Relaxed structures: amorphous Zr72B28

A learned potential made each cell by melting and quenching, and DFT then relaxed it at 0 K.

A cell of the glass, with its volume free (28 B and 72 Zr atoms), relaxed in r2SCAN:
100
Lattice="12.2721 0 0 0 12.2721 0 0 0 12.2721" pbc="T T T"
Zr 3.677 7.904 0.321
B 1.49 11.53 0.431
Zr 8.49 6.074 0.531
Zr 6.397 9.466 0.629
B 3.608 1.62 0.666
Zr 7.02 3.487 0.763
B 9.087 8.598 0.752
B 4.66 2.997 1.06
Zr 11.422 3.599 1.216
Zr 1.275 6.272 1.233
Zr 11.643 0.362 1.353
Zr 5.665 0.804 1.706
Zr 5.098 5.55 1.791
Zr 8.572 10.978 1.861
B 9.16 4.22 1.956
Zr 1.82 9.565 2.039
Zr 2.415 3.228 2.056
B 4.225 10.445 2.06
Zr 10.911 9.255 2.256
Zr 2.65 0.197 2.383
Zr 8.808 1.841 2.495
Zr 10.463 6.242 2.728
Zr 7.524 8.048 2.838
B 11.003 2.272 3.304
B 10.129 3.789 3.327
Zr 4.122 8.345 3.406
Zr 5.142 3.084 3.549
Zr 6.083 10.74 3.6
B 3.629 10.682 3.707
Zr 2.875 5.648 3.826
Zr 7.783 4.584 3.883
B 9.09 9.646 3.896
Zr 10.076 11.96 4.216
Zr 0.193 4.198 4.288
Zr 0.57 1.264 4.413
Zr 0.82 7.563 4.568
Zr 1.371 10.61 4.724
B 6.167 8.65 4.966
Zr 7.232 1.175 5.075
Zr 4.205 0.509 5.17
Zr 5.278 6.411 5.37
Zr 8.23 7.292 5.364
Zr 10.499 5.841 5.513
Zr 10.07 2.498 5.587
B 3.07 7.623 5.602
Zr 10.791 9.111 5.637
Zr 2.617 3.158 5.789
Zr 7.891 10.233 5.833
Zr 4.458 9.735 6.234
Zr 5.703 3.509 6.303
B 8.886 0.166 6.48
B 0.266 2.326 6.588
Zr 11.323 12.106 6.817
B 11.946 7.412 7.026
Zr 1.849 0.479 7.125
Zr 1.984 6.042 7.078
B 3.897 7.504 7.124
Zr 8.151 4.799 7.235
Zr 1.549 9.036 7.181
Zr 11.607 4.54 7.563
Zr 6.43 7.827 7.841
B 11.406 8.925 8.048
Zr 6.6 11.834 7.957
Zr 4.661 1.607 8.091
Zr 9.615 7.302 8.07
Zr 8.744 1.668 8.354
Zr 4.647 5.288 8.546
Zr 9.309 10.39 8.471
Zr 2.207 3.308 8.817
Zr 11.748 1.981 8.994
Zr 3.241 11.142 9.094
B 7.57 6.083 9.262
Zr 0.092 10.956 9.312
Zr 0.236 7.178 9.362
Zr 3.337 7.842 9.475
B 2.267 5.685 9.649
B 10.342 0.154 9.662
Zr 6.824 3.681 9.718
B 10.788 8.903 9.767
B 5.177 12.154 9.895
B 8.722 12.166 9.934
Zr 9.533 4.81 10.094
Zr 5.693 9.692 10.095
Zr 8.43 8.199 10.615
Zr 0.368 4.418 10.826
B 11.429 0.503 11.029
Zr 4.765 2.063 11.033
B 1.794 11.364 10.992
Zr 6.012 6.542 11.086
B 1.869 6.594 11.125
Zr 1.651 1.428 11.403
Zr 6.99 12.157 11.369
Zr 9.354 1.732 11.532
Zr 1.091 9.176 11.522
Zr 10.123 10.681 11.519
B 11.677 2.136 11.609
Zr 3.45 4.759 11.559
B 0.215 11.556 11.612
Zr 10.992 7.181 11.943
Zr 3.883 11.371 12.081

A cell of the glass, with its volume free (28 B and 72 Zr atoms), relaxed in r2SCAN:
100
Lattice="12.2477 0 0 0 12.2477 0 0 0 12.2477" pbc="T T T"
Zr 1.79 10.28 0.033
Zr 3.835 4.578 0.095
Zr 10.017 2.674 0.227
B 11.847 11.302 0.18
B 1.844 2.6 0.489
B 5.882 6.083 0.539
Zr 8.958 6.631 0.61
Zr 11.164 8.991 0.6
Zr 2.086 7.535 0.72
Zr 6.906 4.094 1.263
Zr 6.642 0.733 1.496
Zr 1.274 4.836 1.538
Zr 1.718 0.226 1.76
Zr 6.486 7.893 1.901
B 4.224 0.219 2.042
Zr 10.776 11.665 2.28
Zr 0.047 2.482 2.392
Zr 4.421 5.695 2.395
Zr 4.053 9.928 2.409
Zr 9.985 4.729 2.547
Zr 3.587 2.584 2.589
Zr 12.211 7.153 2.943
Zr 7.967 10.703 2.931
Zr 9.164 1.876 3.105
Zr 0.903 9.925 3.343
Zr 9.351 8.098 3.361
B 12.06 4.851 3.52
Zr 3.083 7.708 3.924
Zr 7.675 5.75 4.202
Zr 5.546 11.899 4.242
B 1.739 2.046 4.302
Zr 6.834 2.875 4.506
Zr 1.925 4.603 4.457
Zr 2.803 12.057 4.535
B 7.764 0.506 4.587
Zr 11.964 0.481 4.649
B 9.372 12.056 4.561
B 9.154 3.802 4.87
Zr 6.29 8.443 4.911
B 4.216 9.68 4.912
Zr 10.52 6 5.219
Zr 11.517 3.318 5.348
B 2.509 9.641 5.297
Zr 10.635 10.057 5.274
Zr 4.806 5.503 5.425
Zr 4.095 2.594 5.639
B 2.595 6.403 5.776
Zr 0.691 7.866 5.783
B 6.771 0.941 6.107
B 5.271 10.186 6.22
Zr 7.638 10.889 6.171
Zr 9.108 1.614 6.268
B 3.595 10.551 6.316
Zr 1.774 1.649 6.941
Zr 3.692 8.123 6.98
Zr 9.428 7.991 7.096
Zr 8.856 4.522 7.219
Zr 1.329 10.709 7.157
Zr 4.735 0.15 7.322
B 4.608 4.292 7.471
Zr 2.201 4.787 7.492
Zr 6.617 6.56 7.621
Zr 11.161 12.174 7.574
B 7.408 0.486 7.746
B 11.194 9.699 7.812
Zr 6.503 2.715 7.93
B 4.29 5.922 7.979
B 3.936 2.757 8.122
Zr 11.656 2.697 8.432
Zr 11.315 5.551 8.38
Zr 0.481 7.983 8.616
Zr 5.994 9.381 8.67
B 8.772 6.485 8.84
B 0.796 0.576 8.935
Zr 8.938 10.515 8.85
B 8.088 8.115 9.146
B 4.762 7.135 9.155
Zr 9.147 1.475 9.477
B 4.57 1.86 9.501
Zr 4.863 4.441 9.798
Zr 2.927 9.233 9.769
Zr 2.952 12.179 9.875
Zr 6.398 12.226 9.94
Zr 12.018 10.578 10.049
Zr 1.985 3.101 10.125
Zr 2.515 6.336 10.091
Zr 10.212 7.806 10.246
Zr 9.238 4.577 10.393
B 11.585 3.382 10.73
Zr 7.007 6.572 10.697
B 0.67 8.278 11.018
Zr 7.016 2.473 11.199
Zr 0.225 1.056 11.305
Zr 11.964 5.713 11.526
Zr 4.67 7.877 11.649
Zr 7.877 9.356 11.638
Zr 9.39 11.886 11.9
Zr 4.043 1.539 12.028
B 0.306 3.304 12.158
Zr 4.975 10.915 12.217

A cell of the glass, with its volume free (28 B and 72 Zr atoms), relaxed in r2SCAN:
100
Lattice="12.2362 0 0 0 12.2362 0 0 0 12.2362" pbc="T T T"
Zr 2.944 1.958 0.102
B 5.541 6.309 0.32
Zr 7.55 3.192 0.447
Zr 4.185 11.075 0.36
Zr 3.426 7.769 0.459
Zr 8.161 11.581 0.503
Zr 0.998 9.587 0.828
Zr 6.516 8.544 1.237
B 6.74 5.674 1.412
B 8.453 5.187 1.49
Zr 4.467 4.351 1.571
Zr 0.02 2.095 1.738
Zr 10.679 6.797 1.736
Zr 1.204 5.062 1.795
Zr 5.431 1.424 1.892
Zr 11.052 11.611 1.892
Zr 2.325 11.94 2.443
B 11.398 9.112 2.491
Zr 8.622 1.13 2.722
Zr 10.044 3.938 2.876
Zr 4.055 9.522 2.903
Zr 4.87 6.727 3.06
Zr 1.468 7.868 3.107
Zr 6.986 4.075 3.336
Zr 8.132 6.842 3.327
Zr 9.154 9.685 3.292
Zr 6.517 11.142 3.36
Zr 2.312 2.505 3.573
B 2.638 5.623 3.636
B 6.443 8.645 3.669
B 0.603 0.74 3.752
B 5.204 2.637 3.92
B 6.673 1.694 4.197
B 9.756 11.721 4.311
Zr 11.082 7.318 4.356
Zr 0.059 10.64 4.408
B 1.901 0.235 4.7
B 8.295 2.446 4.84
Zr 0.583 4.881 4.779
Zr 10.756 1.568 4.929
Zr 4.419 0.664 5.045
Zr 3.927 4.238 5.11
B 7.412 8.931 5.051
Zr 5.085 9.559 5.537
Zr 9.057 4.727 5.677
Zr 6.256 6.692 5.737
Zr 7.741 0.178 5.811
Zr 2.82 7.003 5.757
Zr 9.158 7.667 6.228
Zr 6.434 3.118 6.33
Zr 10.003 10.503 6.478
Zr 2.616 10.796 6.506
Zr 1.643 1.592 6.613
B 8.802 2.373 6.629
B 11.145 6.183 6.768
Zr 0.216 8.338 6.8
B 4.053 2.477 6.851
B 0.62 5.892 7.037
Zr 11.446 3.64 7.168
B 3.736 0.794 7.349
B 5.356 1.307 7.305
B 9.812 5.709 7.724
Zr 2.206 4.29 7.83
Zr 7.271 9.264 7.75
Zr 4.261 8.495 7.949
Zr 4.774 5.276 7.991
Zr 0.285 11.309 8.07
Zr 10.349 1.118 8.167
B 1.717 9.278 8.308
Zr 5.107 11.436 8.404
Zr 7.592 6.385 8.503
B 2.731 0.205 8.634
Zr 7.42 1.087 8.705
Zr 8.885 3.751 8.947
Zr 10.126 7.92 9.003
Zr 11.728 5.48 9.189
Zr 4.161 2.264 9.291
Zr 2.041 7.15 9.253
Zr 0.879 1.745 9.583
Zr 9.163 10.875 9.668
B 11.038 3.176 9.815
B 8.04 8.441 9.991
Zr 2.825 10.204 10.128
B 11.345 12.011 10.121
Zr 12.127 9.547 10.251
B 3.094 0.386 10.37
Zr 5.349 7.451 10.391
Zr 6.259 4.431 10.547
Zr 6.5 9.992 10.883
Zr 3.452 5.016 10.951
Zr 5.804 0.767 11.194
Zr 10.144 1.483 11.36
Zr 0.734 3.918 11.437
B 10.692 11.299 11.563
Zr 8.044 6.581 11.696
Zr 0.217 6.95 11.754
Zr 0.87 12.136 11.845
Zr 10.197 4.527 11.879
B 5.063 2.917 11.98
Zr 9.732 9.108 12.18

A cell of the glass, with its volume free (28 B and 72 Zr atoms), relaxed in r2SCAN:
100
Lattice="12.2534 0 0 0 12.2534 0 0 0 12.2534" pbc="T T T"
Zr 9.815 3.026 0.129
B 4.941 9.336 0.391
Zr 7.081 4.745 0.493
B 9.545 8.288 0.614
Zr 1.492 11.498 0.593
B 3.838 10.646 0.888
Zr 8.58 11.825 0.886
Zr 3.812 0.985 1.096
B 2.971 3.337 1.109
Zr 7.255 8.487 1.11
Zr 2.683 8.503 1.202
Zr 10.915 10.21 1.221
Zr 9.522 5.975 1.489
Zr 12.039 7.484 1.505
B 4.981 7.993 1.539
B 4.054 6.502 1.55
Zr 7.051 1.909 1.704
B 5.794 6.461 1.739
Zr 11.543 0.976 1.777
B 8.599 3.816 2.393
Zr 4.754 4.222 2.359
B 0.821 9.648 2.406
Zr 11.712 3.884 2.486
Zr 2.02 5.559 2.461
Zr 5.459 10.316 2.67
Zr 2.021 2.136 2.985
Zr 9.385 8.675 3.322
B 11.765 8.985 3.344
Zr 2.659 11.153 3.279
B 9.56 4.483 3.632
Zr 7.352 5.695 3.591
Zr 9.666 1.904 3.72
Zr 4.536 7.279 3.826
Zr 4.829 1.059 3.859
Zr 8.216 11.491 3.924
Zr 12.02 11.277 4.009
Zr 11.358 6.38 4.082
Zr 1.634 8.313 4.34
Zr 7.152 2.837 4.897
Zr 1.651 4.524 5.112
Zr 6.92 8.746 5.129
B 3.096 2.428 5.18
Zr 0.286 1.758 5.412
Zr 4.659 4.373 5.566
B 9.08 9.668 5.602
B 1.467 10.441 5.58
Zr 10.467 3.911 5.853
Zr 11.415 9.125 5.947
Zr 4.142 9.786 5.921
Zr 9.307 6.836 6.008
B 4.516 1.99 6.055
Zr 6.12 12.199 6.105
Zr 2.668 0.177 6.337
B 7.895 10.617 6.364
B 0.236 11.349 6.441
Zr 9.988 11.99 6.402
Zr 0.089 6.343 6.905
Zr 3.192 6.954 6.927
B 0.355 3.687 7.017
Zr 7.355 4.888 7.035
B 6.485 10.002 7.292
Zr 2.705 2.873 7.563
Zr 8.66 2.189 7.676
Zr 6.051 7.477 7.813
Zr 1.722 9.68 7.901
Zr 8.742 9.038 7.985
Zr 5.677 2.205 8.272
Zr 11.937 1.835 8.426
B 8.54 6.578 8.396
B 3.948 8.93 8.359
Zr 4.617 11.5 8.6
Zr 7.745 11.691 8.697
Zr 11.463 10.987 8.753
Zr 10.001 4.615 9.039
B 9.864 0.661 9.12
Zr 4.188 5.099 9.114
Zr 0.891 4.6 9.228
Zr 11.096 7.704 9.187
B 4.295 7.675 9.394
Zr 1.937 7.323 9.849
Zr 2.205 0.55 9.915
B 10.033 2.244 9.878
Zr 7.137 4.346 9.887
B 2.743 3.294 10.04
Zr 6.308 9.328 10.122
B 11.416 3.121 10.441
Zr 7.844 1.52 10.771
Zr 8.45 7.124 10.776
Zr 3.366 9.904 10.752
Zr 9.311 10.073 10.871
Zr 0.443 9.471 11.079
Zr 11.168 0.446 11.197
Zr 4.669 2.756 11.275
B 9.1 5.033 11.415
Zr 11.611 5.545 11.542
Zr 5.075 6.959 11.556
B 10.674 8.048 11.672
Zr 5.731 11.598 11.726
Zr 1.137 2.644 11.899
Zr 2.697 5.228 11.969

A cell of the glass, with its volume free (28 B and 72 Zr atoms), relaxed in r2SCAN:
100
Lattice="12.2726 0 0 0 12.2726 0 0 0 12.2726" pbc="T T T"
Zr 1.285 8.386 0.162
Zr 2.037 11.101 0.337
B 4.092 2.101 0.619
Zr 10.828 7.374 0.586
Zr 4.364 9.143 0.613
Zr 8.699 5.167 0.691
Zr 8.379 11.531 0.924
Zr 5.48 0.161 1.064
Zr 2.013 3.398 1.123
B 0.741 6.081 1.116
B 3.053 0.909 1.308
Zr 5.853 3.457 1.449
Zr 5.974 6.337 1.352
B 8.998 9.223 1.422
Zr 11.267 4.52 1.693
Zr 3.023 6.352 1.846
B 7.588 1.523 2.008
Zr 11.165 10.13 2.158
Zr 6.597 9.303 2.304
B 1.276 9.92 2.321
Zr 10.176 1.308 2.414
Zr 1.027 0.394 2.496
B 2.508 8.778 2.492
B 12.227 2.59 2.668
Zr 9.082 7.405 2.96
Zr 0.368 7.471 3.033
B 8.774 9.993 3.001
Zr 3.625 10.99 2.973
B 6.413 1.936 3.181
Zr 3.998 1.71 3.31
Zr 8.299 3.594 3.312
B 11.002 3.23 3.725
Zr 7.078 12.05 3.818
Zr 1.215 4.228 3.973
Zr 4.339 4.559 4.286
Zr 4.074 8.156 4.345
B 5.515 10.056 4.322
Zr 6.855 6.238 4.395
B 2.219 0.048 4.654
Zr 1.132 10.09 4.759
Zr 10.518 5.329 4.918
Zr 10.036 11.458 4.852
Zr 12.244 1.355 5.053
Zr 7.596 9.194 5.088
Zr 10.839 8.468 5.328
Zr 9.528 2.307 5.703
Zr 4.385 11.525 5.69
Zr 2.808 2.164 5.812
Zr 6.143 2.376 5.814
Zr 1.343 6.668 5.799
B 8.8 7.124 5.928
B 2.608 4.671 6.08
Zr 4.781 6.282 6.639
B 7.17 7.315 6.693
B 3.914 3.995 6.877
Zr 0.3 3.959 7.005
Zr 7.574 11.794 6.973
Zr 8.029 5.056 7.11
B 9.823 0.401 7.152
B 0.212 8.35 7.163
Zr 1.811 11.908 7.227
B 10.165 3.927 7.448
Zr 5.626 9.319 7.356
Zr 11.281 10.633 7.431
Zr 2.592 8.827 7.507
Zr 10.895 6.464 7.706
Zr 8.602 8.755 8.045
B 6.256 1.391 8.115
B 0.974 7.225 8.235
Zr 11.578 1.584 8.378
Zr 8.422 2.258 8.536
Zr 5.521 3.727 8.535
Zr 2.564 5.386 8.56
Zr 2.624 2.37 8.658
Zr 4.497 12.111 8.658
Zr 6.2 6.926 9.039
B 6.968 0.237 9.105
B 0.642 3.683 9.46
Zr 12.054 8.666 9.618
Zr 9.311 11.877 9.608
B 1.89 7.514 9.725
Zr 10.367 4.171 9.868
Zr 0.623 11.47 9.893
Zr 3.282 9.731 10.169
B 10.196 1.748 10.312
Zr 9.408 6.892 10.256
Zr 6.527 10.519 10.37
B 1.873 3.513 10.659
Zr 5.854 1.525 10.77
Zr 7.076 4.735 10.918
Zr 0.701 5.667 11.012
Zr 3.878 6.898 11.117
Zr 2.731 1.045 11.19
Zr 4.094 3.996 11.238
B 4.509 11.528 11.177
Zr 9.994 9.687 11.495
Zr 12.124 2.544 11.584
Zr 7.44 7.98 11.952
Zr 11.114 0.029 12.071
Zr 8.626 2.186 12.082

A cell of the glass, with its volume free (28 B and 72 Zr atoms), relaxed in r2SCAN:
100
Lattice="12.2381 0 0 0 12.2381 0 0 0 12.2381" pbc="T T T"
Zr 10.146 2.454 0.225
Zr 2.368 2.777 0.166
Zr 5.248 2.2 0.256
Zr 1.318 7.208 0.296
Zr 7.727 4.316 0.641
B 10.079 5.045 0.552
Zr 7.51 0.555 0.712
Zr 0.081 4.228 0.707
Zr 11.228 8.915 0.72
Zr 3.46 9.552 0.848
B 4.958 12.093 0.899
B 6.1 5.913 1.266
Zr 10.559 11.961 1.451
Zr 2.68 0.116 1.653
B 0.625 1.754 1.748
Zr 5.976 10.169 1.939
B 9.888 4.141 2.031
Zr 8.921 9.309 2.042
Zr 11.054 6.315 2.448
Zr 4.497 7.279 2.537
Zr 1.988 5.628 2.768
Zr 5.581 4.263 3.029
Zr 7.477 7.001 2.973
Zr 0.967 8.993 3.077
Zr 8.344 2.314 3.195
Zr 5.29 0.928 3.413
Zr 2.494 2.766 3.365
Zr 11.512 2.995 3.496
B 10.184 0.69 3.604
Zr 0.595 0.124 3.701
Zr 7.876 11.555 3.756
Zr 3.456 10.454 4.01
B 2.973 0.629 4.189
B 0.598 6.83 4.286
B 8.273 9.099 4.304
Zr 10.594 10.642 4.32
Zr 8.872 4.962 4.416
B 3.814 5.211 4.555
Zr 10.27 7.829 4.722
Zr 5.84 9.076 5.018
B 9.322 0.639 5.124
B 10.994 1.132 5.051
B 6.918 3.392 5.245
Zr 2.925 7.557 5.184
B 5.822 11.569 5.27
B 7.879 7.796 5.409
Zr 6.082 5.953 5.552
B 0.455 7.902 5.563
Zr 1.715 4.611 5.728
Zr 11.408 5.541 5.837
Zr 4.46 3.112 5.875
Zr 0.838 1.771 6.153
Zr 1.299 10.142 6.164
Zr 7.137 1.022 6.311
B 3.779 5.564 6.306
Zr 9.727 2.815 6.373
B 3.739 9.518 6.509
Zr 8.508 10.031 6.505
Zr 3.647 12.216 6.473
B 7.051 8.114 6.908
Zr 10.702 12.096 7.061
Zr 11.178 8.766 7.356
Zr 8.921 6.482 7.451
Zr 6.861 3.794 7.737
Zr 4.908 7.489 7.775
Zr 5.881 10.512 7.789
Zr 1.521 7.104 7.865
B 11.326 6.386 8.218
Zr 12.124 4.167 8.252
Zr 3.832 4.604 8.65
Zr 1.032 11.803 8.727
Zr 5.146 1.484 8.937
Zr 3.165 9.8 8.928
B 0.716 9.28 9.068
Zr 1.934 2.303 9.155
Zr 8.108 12.02 9.187
Zr 10.703 1.709 9.317
Zr 7.965 8.78 9.292
B 5.515 8.811 9.703
Zr 10.751 10.775 9.861
Zr 6.602 5.826 10.029
Zr 11.309 7.717 10.12
B 1.489 8.062 10.056
B 5.553 3.585 10.272
Zr 7.848 2.456 10.412
Zr 10.03 4.795 10.358
Zr 1.306 5.392 10.394
B 3.975 2.92 10.531
Zr 3.754 7.491 10.636
B 12.191 3.166 10.681
Zr 3.249 0.279 10.945
Zr 5.631 10.872 11.057
B 9.538 0.413 11.244
Zr 1.198 10.066 11.387
Zr 0.322 0.799 11.649
Zr 8.648 10.264 11.742
Zr 8.872 7.063 12.051
Zr 4.246 5.048 12.183
B 11.154 6.329 12.187
Zr 6.211 7.961 12.219
